Relaxed structures: P21/m MoTe2(001) on P4/nmm LaOBr(001)

7 cells of MoTe2(001) on 9 of LaOBr(001), with [130] along [100]; the film is strained by +2.5% and −2.8% in the plane and +0.6% along its normal. The learned potential PET-MAD placed the film on the substrate, for up to three pairs of terminations. DFT then relaxed up to 6 Å on each side of the interface, with the rest of the substrate held and the rest of the film rigid, and the same atoms of each slab alone.

The interface (54 Br, 54 La, 28 Mo, 54 O and 56 Te atoms), relaxed in r2SCAN+rVV10:
246
Lattice="-12.4299 0 0 -4.1433 -12.4299 0 0 0 48" pbc="T T F"
Br -14.503 -12.427 6.674
Br -10.36 -12.427 6.674
Br -6.216 -12.427 6.674
Br -14.503 -8.283 6.674
Br -10.36 -8.283 6.674
Br -6.216 -8.283 6.674
Br -10.36 -4.14 6.674
Br -6.216 -4.14 6.674
Br -2.073 -4.14 6.674
La -12.427 -10.358 8.263
La -8.283 -10.358 8.263
La -4.14 -10.358 8.263
La -12.427 -6.215 8.263
La -8.283 -6.215 8.263
La -4.14 -6.215 8.263
La -12.427 -2.072 8.263
La -8.283 -2.072 8.263
La -4.14 -2.072 8.263
O -16.566 -12.428 9.459
O -12.423 -12.428 9.459
O -8.28 -12.428 9.459
O -14.497 -10.358 9.457
O -10.354 -10.358 9.457
O -6.21 -10.358 9.457
O -12.423 -8.285 9.459
O -8.28 -8.285 9.459
O -4.137 -8.285 9.459
O -14.497 -6.214 9.457
O -10.354 -6.214 9.457
O -6.21 -6.214 9.457
O -12.423 -4.141 9.459
O -8.28 -4.141 9.459
O -4.137 -4.141 9.459
O -10.354 -2.071 9.457
O -6.21 -2.071 9.457
O -2.067 -2.071 9.457
La -14.5 -12.427 10.66
La -10.357 -12.427 10.66
La -6.214 -12.427 10.66
La -14.5 -8.284 10.66
La -10.357 -8.284 10.66
La -6.214 -8.284 10.66
La -10.357 -4.141 10.66
La -6.214 -4.141 10.66
La -2.071 -4.141 10.66
Br -12.43 -10.358 12.152
Br -8.287 -10.358 12.152
Br -4.143 -10.358 12.152
Br -12.43 -6.215 12.152
Br -8.287 -6.215 12.152
Br -4.143 -6.215 12.152
Br -12.43 -2.072 12.152
Br -8.287 -2.072 12.152
Br -4.143 -2.072 12.152
Br -14.502 -8.287 14.177
Br -10.358 -8.287 14.177
Br -6.215 -8.287 14.177
Br -10.358 -4.143 14.177
Br -6.215 -4.143 14.177
Br -2.072 -4.143 14.177
Br -10.358 0 14.177
Br -6.215 0 14.177
Br -2.072 0 14.177
La -12.43 -10.358 15.67
La -8.287 -10.358 15.67
La -4.143 -10.358 15.67
La -12.43 -6.215 15.67
La -8.287 -6.215 15.67
La -4.143 -6.215 15.67
La -12.43 -2.072 15.67
La -8.287 -2.072 15.67
La -4.143 -2.072 15.67
O -14.502 -10.358 16.865
O -10.358 -10.358 16.865
O -6.215 -10.358 16.865
O -12.43 -8.287 16.865
O -8.287 -8.287 16.865
O -4.143 -8.287 16.865
O -10.358 -6.215 16.865
O -6.215 -6.215 16.865
O -2.072 -6.215 16.865
O -12.43 -4.143 16.865
O -8.287 -4.143 16.865
O -4.143 -4.143 16.865
O -10.358 -2.072 16.865
O -6.215 -2.072 16.865
O -2.072 -2.072 16.865
O -8.287 0 16.865
O -4.143 0 16.865
O 0 0 16.865
La -14.502 -8.287 18.059
La -10.358 -8.287 18.059
La -6.215 -8.287 18.059
La -10.358 -4.143 18.059
La -6.215 -4.143 18.059
La -2.072 -4.143 18.059
La -10.358 0 18.059
La -6.215 0 18.059
La -2.072 0 18.059
Br -12.43 -10.358 19.553
Br -8.287 -10.358 19.553
Br -4.143 -10.358 19.553
Br -12.43 -6.215 19.553
Br -8.287 -6.215 19.553
Br -4.143 -6.215 19.553
Br -12.43 -2.072 19.553
Br -8.287 -2.072 19.553
Br -4.143 -2.072 19.553
Br -14.502 -8.287 21.578
Br -10.358 -8.287 21.578
Br -6.215 -8.287 21.578
Br -10.358 -4.143 21.578
Br -6.215 -4.143 21.578
Br -2.072 -4.143 21.578
Br -10.358 0 21.578
Br -6.215 0 21.578
Br -2.072 0 21.578
La -12.432 -10.358 23.069
La -8.286 -10.361 23.06
La -4.144 -10.361 23.063
La -12.428 -6.212 23.06
La -8.282 -6.215 23.069
La -4.143 -6.213 23.063
La -12.433 -2.071 23.068
La -8.286 -2.072 23.067
La -4.14 -2.073 23.068
O -12.431 -8.277 24.246
O -8.285 -8.295 24.247
O -14.51 -10.358 24.253
O -10.356 -10.36 24.253
O -6.216 -10.363 24.255
O -4.143 -8.287 24.256
O -10.359 -6.212 24.255
O -6.207 -6.215 24.251
O -2.07 -6.211 24.257
O -12.429 -4.141 24.261
O -8.286 -4.141 24.259
O -4.141 -4.144 24.259
O -10.361 -2.072 24.26
O -6.214 -2.072 24.257
O -2.072 -2.073 24.263
O -8.289 -0.003 24.257
O -4.144 -0.003 24.26
O -0.002 -0.002 24.258
La -14.503 -8.278 25.44
La -10.357 -8.287 25.438
La -6.211 -8.294 25.444
La -10.36 -4.141 25.444
La -6.209 -4.144 25.449
La -10.364 -0.001 25.447
La -6.213 -0.003 25.444
La -6.217 -12.428 25.455
La -2.07 -4.146 25.455
Br -12.447 -10.316 26.938
Br -8.253 -6.256 26.943
Br -8.289 -10.368 27.036
Br -4.17 -10.373 27.021
Br -12.422 -6.205 27.038
Br -4.123 -6.211 27.027
Br -12.434 -2.055 27.022
Br -8.284 -2.067 27.029
Br -4.158 -2.089 27.012
Te -15.222 -9.176 30.436
Te -5.813 -7.431 30.416
Te -2.23 -2.092 30.419
Te -5.216 -0.311 30.439
Te -12.289 -10.989 30.492
Te -8.761 -5.62 30.482
Te -11.682 -3.87 30.456
Te -6.03 -10.943 30.979
Te -8.999 -9.15 31.015
Te -11.927 -7.389 31.035
Te -2.461 -5.61 30.996
Te -5.447 -3.836 30.985
Te -11.333 -0.279 31.009
Te -8.385 -2.053 31.053
Mo -14.122 -10.636 32.412
Mo -4.647 -8.865 32.362
Mo -7.604 -7.097 32.398
Mo -10.571 -5.312 32.433
Mo -13.526 -3.534 32.382
Mo -4.051 -1.768 32.369
Mo -7 0 32.434
Mo -4.806 -6.068 32.544
Mo -8.358 -11.39 32.563
Mo -11.315 -9.62 32.61
Mo -14.272 -7.838 32.581
Mo -7.761 -4.292 32.602
Mo -10.722 -2.511 32.594
Mo -1.254 -0.739 32.556
Te -4.031 -11.098 33.928
Te -6.967 -9.334 33.929
Te -3.431 -4.004 33.92
Te -9.925 -7.55 33.967
Te -12.908 -5.766 33.953
Te -6.362 -2.233 33.96
Te -9.345 -0.442 33.967
Te -3.678 -7.519 34.513
Te -6.605 -5.751 34.531
Te -12.555 -2.182 34.53
Te -3.071 -0.419 34.512
Te -10.15 -11.061 34.554
Te -13.14 -9.283 34.554
Te -9.577 -3.952 34.561
Te -14.706 -11.55 37.492
Te -5.236 -9.775 37.492
Te -8.195 -7.999 37.492
Te -11.155 -6.223 37.492
Te -1.684 -4.448 37.492
Te -4.644 -2.672 37.492
Te -7.603 -0.896 37.492
Te -8.503 -11.564 38.097
Te -11.463 -9.788 38.097
Te -14.422 -8.013 38.097
Te -4.952 -6.237 38.097
Te -7.911 -4.461 38.097
Te -10.871 -2.686 38.097
Te -1.4 -0.91 38.097
Mo -12.876 -11.849 39.443
Mo -3.405 -10.074 39.443
Mo -6.365 -8.298 39.443
Mo -9.324 -6.522 39.443
Mo -12.284 -4.747 39.443
Mo -2.813 -2.971 39.443
Mo -5.773 -1.195 39.443
Mo -6.186 -11.102 39.637
Mo -9.146 -9.327 39.637
Mo -12.105 -7.551 39.637
Mo -2.635 -5.775 39.637
Mo -5.594 -4 39.637
Mo -8.554 -2.224 39.637
Mo -11.513 -0.448 39.637
Te -10.559 -11.387 41.018
Te -13.519 -9.612 41.018
Te -4.049 -7.836 41.018
Te -7.008 -6.06 41.018
Te -9.967 -4.285 41.018
Te -12.927 -2.509 41.018
Te -3.457 -0.733 41.018
Te -4.356 -11.399 41.589
Te -7.316 -9.623 41.589
Te -10.275 -7.848 41.589
Te -13.234 -6.072 41.589
Te -3.764 -4.296 41.589
Te -6.724 -2.521 41.589
Te -9.683 -0.745 41.589

The strained slab of P21/m MoTe2(001) alone (28 Mo and 56 Te atoms), relaxed in r2SCAN+rVV10:
84
Lattice="-12.4299 0 0 -4.1433 -12.4299 0 0 0 25.6" pbc="T T F"
Te -12.291 -10.962 7.236
Te -15.251 -9.187 7.236
Te -5.78 -7.411 7.235
Te -8.74 -5.636 7.237
Te -11.7 -3.859 7.236
Te -2.23 -2.085 7.236
Te -5.189 -0.309 7.236
Te -6.02 -10.93 7.811
Te -8.979 -9.154 7.811
Te -11.938 -7.378 7.812
Te -2.467 -5.603 7.811
Te -5.428 -3.828 7.812
Te -8.387 -2.051 7.811
Te -11.346 -0.276 7.812
Mo -11.151 -12.411 9.189
Mo -14.109 -10.636 9.188
Mo -4.64 -8.86 9.188
Mo -7.597 -7.085 9.188
Mo -10.558 -5.308 9.188
Mo -13.518 -3.533 9.188
Mo -4.048 -1.757 9.189
Mo -8.357 -11.383 9.371
Mo -11.316 -9.607 9.371
Mo -14.277 -7.83 9.372
Mo -4.803 -6.057 9.371
Mo -7.766 -4.279 9.372
Mo -10.724 -2.505 9.372
Mo -1.256 -0.728 9.371
Te -4.015 -11.09 10.731
Te -6.974 -9.315 10.732
Te -9.933 -7.538 10.731
Te -12.893 -5.762 10.732
Te -3.422 -3.987 10.732
Te -6.383 -2.211 10.732
Te -9.342 -0.436 10.732
Te -10.171 -11.053 11.326
Te -13.13 -9.276 11.326
Te -3.659 -7.502 11.327
Te -6.618 -5.725 11.325
Te -9.579 -3.95 11.327
Te -12.538 -2.174 11.326
Te -3.068 -0.399 11.327
Te -14.632 -11.474 14.219
Te -5.162 -9.698 14.219
Te -8.121 -7.923 14.219
Te -11.081 -6.147 14.219
Te -1.61 -4.371 14.219
Te -4.57 -2.595 14.219
Te -7.529 -0.82 14.219
Te -8.429 -11.488 14.824
Te -11.388 -9.712 14.824
Te -14.348 -7.936 14.824
Te -4.878 -6.16 14.824
Te -7.837 -4.385 14.824
Te -10.796 -2.609 14.824
Te -1.326 -0.833 14.824
Mo -12.801 -11.773 16.17
Mo -15.761 -9.997 16.17
Mo -6.29 -8.221 16.17
Mo -9.25 -6.446 16.17
Mo -12.21 -4.67 16.17
Mo -2.739 -2.894 16.17
Mo -5.699 -1.119 16.17
Mo -6.112 -11.026 16.364
Mo -9.072 -9.25 16.364
Mo -12.031 -7.474 16.364
Mo -2.561 -5.699 16.364
Mo -5.52 -3.923 16.364
Mo -8.48 -2.147 16.364
Mo -11.439 -0.372 16.364
Te -10.485 -11.311 17.745
Te -13.445 -9.535 17.745
Te -3.974 -7.759 17.745
Te -6.934 -5.984 17.745
Te -9.893 -4.208 17.745
Te -12.853 -2.432 17.745
Te -3.382 -0.657 17.745
Te -4.282 -11.322 18.316
Te -7.241 -9.547 18.316
Te -10.201 -7.771 18.316
Te -13.16 -5.995 18.316
Te -3.69 -4.22 18.316
Te -6.649 -2.444 18.316
Te -9.609 -0.668 18.316

The interface (54 Br, 54 La, 28 Mo, 54 O and 56 Te atoms), relaxed in r2SCAN+rVV10:
246
Lattice="-12.4299 0 0 -4.1433 -12.4299 0 0 0 48" pbc="T T F"
Br -14.503 -12.427 6.658
Br -10.36 -12.427 6.658
Br -6.216 -12.427 6.658
Br -14.503 -8.283 6.658
Br -10.36 -8.283 6.658
Br -6.216 -8.283 6.658
Br -10.36 -4.14 6.658
Br -6.216 -4.14 6.658
Br -2.073 -4.14 6.658
La -12.427 -10.358 8.246
La -8.283 -10.358 8.246
La -4.14 -10.358 8.246
La -12.427 -6.215 8.246
La -8.283 -6.215 8.246
La -4.14 -6.215 8.246
La -12.427 -2.072 8.246
La -8.283 -2.072 8.246
La -4.14 -2.072 8.246
O -16.566 -12.428 9.443
O -12.423 -12.428 9.443
O -8.28 -12.428 9.443
O -14.497 -10.358 9.441
O -10.354 -10.358 9.441
O -6.21 -10.358 9.441
O -12.423 -8.285 9.443
O -8.28 -8.285 9.443
O -4.137 -8.285 9.443
O -14.497 -6.214 9.441
O -10.354 -6.214 9.441
O -6.21 -6.214 9.441
O -12.423 -4.141 9.443
O -8.28 -4.141 9.443
O -4.137 -4.141 9.443
O -10.354 -2.071 9.441
O -6.21 -2.071 9.441
O -2.067 -2.071 9.441
La -14.5 -12.427 10.644
La -10.357 -12.427 10.644
La -6.214 -12.427 10.644
La -14.5 -8.284 10.644
La -10.357 -8.284 10.644
La -6.214 -8.284 10.644
La -10.357 -4.141 10.644
La -6.214 -4.141 10.644
La -2.071 -4.141 10.644
Br -12.43 -10.358 12.136
Br -8.287 -10.358 12.136
Br -4.143 -10.358 12.136
Br -12.43 -6.215 12.136
Br -8.287 -6.215 12.136
Br -4.143 -6.215 12.136
Br -12.43 -2.072 12.136
Br -8.287 -2.072 12.136
Br -4.143 -2.072 12.136
Br -14.502 -8.287 14.161
Br -10.358 -8.287 14.161
Br -6.215 -8.287 14.161
Br -10.358 -4.143 14.161
Br -6.215 -4.143 14.161
Br -2.072 -4.143 14.161
Br -10.358 0 14.161
Br -6.215 0 14.161
Br -2.072 0 14.161
La -12.43 -10.358 15.654
La -8.287 -10.358 15.654
La -4.143 -10.358 15.654
La -12.43 -6.215 15.654
La -8.287 -6.215 15.654
La -4.143 -6.215 15.654
La -12.43 -2.072 15.654
La -8.287 -2.072 15.654
La -4.143 -2.072 15.654
O -14.502 -10.358 16.849
O -10.358 -10.358 16.849
O -6.215 -10.358 16.849
O -12.43 -8.287 16.849
O -8.287 -8.287 16.849
O -4.143 -8.287 16.849
O -10.358 -6.215 16.849
O -6.215 -6.215 16.849
O -2.072 -6.215 16.849
O -12.43 -4.143 16.849
O -8.287 -4.143 16.849
O -4.143 -4.143 16.849
O -10.358 -2.072 16.849
O -6.215 -2.072 16.849
O -2.072 -2.072 16.849
O -8.287 0 16.849
O -4.143 0 16.849
O 0 0 16.849
La -14.502 -8.287 18.043
La -10.358 -8.287 18.043
La -6.215 -8.287 18.043
La -10.358 -4.143 18.043
La -6.215 -4.143 18.043
La -2.072 -4.143 18.043
La -10.358 0 18.043
La -6.215 0 18.043
La -2.072 0 18.043
Br -12.43 -10.358 19.537
Br -8.287 -10.358 19.537
Br -4.143 -10.358 19.537
Br -12.43 -6.215 19.537
Br -8.287 -6.215 19.537
Br -4.143 -6.215 19.537
Br -12.43 -2.072 19.537
Br -8.287 -2.072 19.537
Br -4.143 -2.072 19.537
Br -14.502 -8.287 21.562
Br -10.358 -8.287 21.562
Br -6.215 -8.287 21.562
Br -10.358 -4.143 21.562
Br -6.215 -4.143 21.562
Br -2.072 -4.143 21.562
Br -10.358 0 21.562
Br -6.215 0 21.562
Br -2.072 0 21.562
La -8.286 -10.36 23.048
La -12.428 -6.212 23.049
La -12.431 -10.358 23.057
La -4.143 -10.36 23.051
La -8.282 -6.215 23.057
La -4.143 -6.213 23.05
La -12.433 -2.071 23.053
La -8.285 -2.071 23.054
La -4.141 -2.072 23.056
O -14.507 -10.358 24.245
O -10.355 -10.359 24.243
O -6.216 -10.362 24.244
O -12.43 -8.277 24.236
O -8.284 -8.293 24.24
O -4.142 -8.287 24.247
O -10.357 -6.211 24.246
O -6.206 -6.215 24.241
O -2.07 -6.212 24.248
O -8.286 -4.14 24.248
O -4.141 -4.145 24.249
O -6.214 -2.071 24.246
O -8.288 -0.002 24.25
O -4.145 -0.002 24.249
O -0.001 -0.003 24.245
O -12.428 -4.141 24.251
O -10.36 -2.072 24.25
O -2.072 -2.073 24.251
La -6.217 -12.428 25.442
La -14.502 -8.279 25.432
La -10.356 -8.286 25.429
La -6.211 -8.293 25.436
La -10.359 -4.14 25.435
La -6.209 -4.144 25.438
La -2.069 -4.146 25.444
La -10.364 -0.001 25.437
La -6.212 -0.002 25.436
Br -12.436 -10.31 26.944
Br -8.247 -6.243 26.946
Br -8.288 -10.368 27.036
Br -4.172 -10.382 27.006
Br -12.42 -6.207 27.03
Br -4.129 -6.218 27.03
Br -12.437 -2.054 27.022
Br -8.284 -2.068 27.028
Br -4.159 -2.085 27.003
Te -15.349 -9.251 30.413
Te -5.929 -7.501 30.392
Te -11.82 -3.947 30.432
Te -2.342 -2.162 30.397
Te -5.342 -0.384 30.41
Te -12.436 -11.073 30.466
Te -8.9 -5.705 30.455
Te -6.255 -11.066 30.961
Te -9.239 -9.289 30.998
Te -12.174 -7.532 31.008
Te -2.694 -5.738 30.967
Te -5.678 -3.964 30.967
Te -8.645 -2.197 31.029
Te -11.571 -0.416 30.984
Mo -4.095 -7.808 32.343
Mo -3.498 -0.712 32.341
Mo -10.597 -11.373 32.393
Mo -13.563 -9.588 32.395
Mo -7.046 -6.044 32.363
Mo -10.023 -4.258 32.412
Mo -12.97 -2.483 32.365
Mo -3.926 -10.612 32.539
Mo -6.891 -8.84 32.541
Mo -3.336 -3.509 32.532
Mo -13.405 -12.394 32.6
Mo -9.852 -7.063 32.589
Mo -12.807 -5.292 32.564
Mo -6.299 -1.739 32.559
Te -8.261 -10.912 33.909
Te -11.238 -9.141 33.943
Te -14.21 -7.351 33.919
Te -4.718 -5.577 33.895
Te -7.676 -3.813 33.927
Te -10.663 -2.03 33.949
Te -1.176 -0.246 33.899
Te -14.554 -10.924 34.53
Te -5.06 -9.145 34.491
Te -8.008 -7.38 34.518
Te -10.999 -5.612 34.542
Te -1.523 -3.821 34.503
Te -4.458 -2.047 34.496
Te -7.423 -0.285 34.538
Te -6.64 -11.466 37.528
Te -9.599 -9.69 37.528
Te -12.559 -7.914 37.528
Te -3.089 -6.139 37.528
Te -6.048 -4.363 37.528
Te -9.008 -2.587 37.528
Te -11.967 -0.811 37.528
Te -12.84 -11.452 38.131
Te -3.37 -9.676 38.131
Te -6.329 -7.9 38.131
Te -9.289 -6.125 38.131
Te -12.248 -4.349 38.131
Te -2.778 -2.573 38.131
Te -5.737 -0.797 38.131
Mo -8.468 -11.166 39.481
Mo -11.428 -9.39 39.481
Mo -14.387 -7.615 39.481
Mo -4.917 -5.839 39.481
Mo -7.876 -4.063 39.481
Mo -10.836 -2.288 39.481
Mo -1.365 -0.512 39.481
Mo -15.154 -11.916 39.68
Mo -5.684 -10.14 39.68
Mo -8.643 -8.364 39.68
Mo -11.603 -6.588 39.68
Mo -2.132 -4.813 39.68
Mo -5.092 -3.037 39.68
Mo -8.051 -1.261 39.68
Te -10.785 -11.637 41.053
Te -13.745 -9.862 41.053
Te -4.274 -8.086 41.053
Te -7.234 -6.31 41.053
Te -10.194 -4.535 41.053
Te -13.153 -2.759 41.053
Te -3.683 -0.983 41.053
Te -4.558 -11.626 41.632
Te -7.518 -9.851 41.632
Te -10.477 -8.075 41.632
Te -13.437 -6.299 41.632
Te -3.966 -4.523 41.632
Te -6.926 -2.748 41.632
Te -9.885 -0.972 41.632

The strained slab of P21/m MoTe2(001) alone (28 Mo and 56 Te atoms), relaxed in r2SCAN+rVV10:
84
Lattice="-12.4299 0 0 -4.1433 -12.4299 0 0 0 25.6" pbc="T T F"
Te -12.42 -11.046 7.227
Te -15.379 -9.271 7.227
Te -5.909 -7.495 7.227
Te -8.868 -5.72 7.227
Te -11.828 -3.944 7.227
Te -2.357 -2.168 7.227
Te -5.317 -0.392 7.227
Te -6.255 -11.068 7.803
Te -9.214 -9.292 7.803
Te -12.174 -7.517 7.803
Te -2.704 -5.741 7.803
Te -5.663 -3.965 7.803
Te -8.623 -2.189 7.803
Te -11.582 -0.414 7.803
Mo -10.597 -11.367 9.176
Mo -13.557 -9.592 9.176
Mo -4.086 -7.816 9.176
Mo -7.046 -6.04 9.176
Mo -10.005 -4.265 9.176
Mo -12.965 -2.489 9.176
Mo -3.494 -0.713 9.176
Mo -13.389 -12.396 9.371
Mo -3.919 -10.62 9.371
Mo -6.879 -8.845 9.371
Mo -9.838 -7.069 9.371
Mo -12.797 -5.293 9.371
Mo -3.327 -3.518 9.371
Mo -6.287 -1.742 9.371
Te -8.267 -10.919 10.725
Te -11.227 -9.144 10.725
Te -14.186 -7.368 10.725
Te -4.716 -5.592 10.725
Te -7.675 -3.817 10.725
Te -10.635 -2.041 10.725
Te -1.165 -0.265 10.725
Te -14.519 -10.928 11.322
Te -5.048 -9.152 11.322
Te -8.008 -7.377 11.322
Te -10.967 -5.601 11.322
Te -1.497 -3.825 11.322
Te -4.456 -2.05 11.322
Te -7.416 -0.274 11.322
Te -6.526 -11.309 14.223
Te -9.485 -9.534 14.223
Te -12.445 -7.758 14.223
Te -2.974 -5.982 14.223
Te -5.934 -4.206 14.223
Te -8.893 -2.431 14.223
Te -11.853 -0.655 14.223
Te -12.726 -11.295 14.826
Te -3.256 -9.519 14.826
Te -6.215 -7.744 14.826
Te -9.175 -5.968 14.826
Te -12.134 -4.192 14.826
Te -2.664 -2.417 14.826
Te -5.623 -0.641 14.826
Mo -8.354 -11.009 16.176
Mo -11.313 -9.234 16.176
Mo -14.273 -7.458 16.176
Mo -4.803 -5.682 16.176
Mo -7.762 -3.907 16.176
Mo -10.722 -2.131 16.176
Mo -1.251 -0.355 16.176
Mo -15.04 -11.759 16.375
Mo -5.569 -9.983 16.375
Mo -8.529 -8.208 16.375
Mo -11.488 -6.432 16.375
Mo -2.018 -4.656 16.375
Mo -4.978 -2.881 16.375
Mo -7.937 -1.105 16.375
Te -10.671 -11.481 17.748
Te -13.631 -9.705 17.748
Te -4.16 -7.93 17.748
Te -7.12 -6.154 17.748
Te -10.079 -4.378 17.748
Te -13.039 -2.602 17.748
Te -3.568 -0.827 17.748
Te -4.444 -11.47 18.327
Te -7.404 -9.694 18.327
Te -10.363 -7.918 18.327
Te -13.322 -6.143 18.327
Te -3.852 -4.367 18.327
Te -6.812 -2.591 18.327
Te -9.771 -0.816 18.327
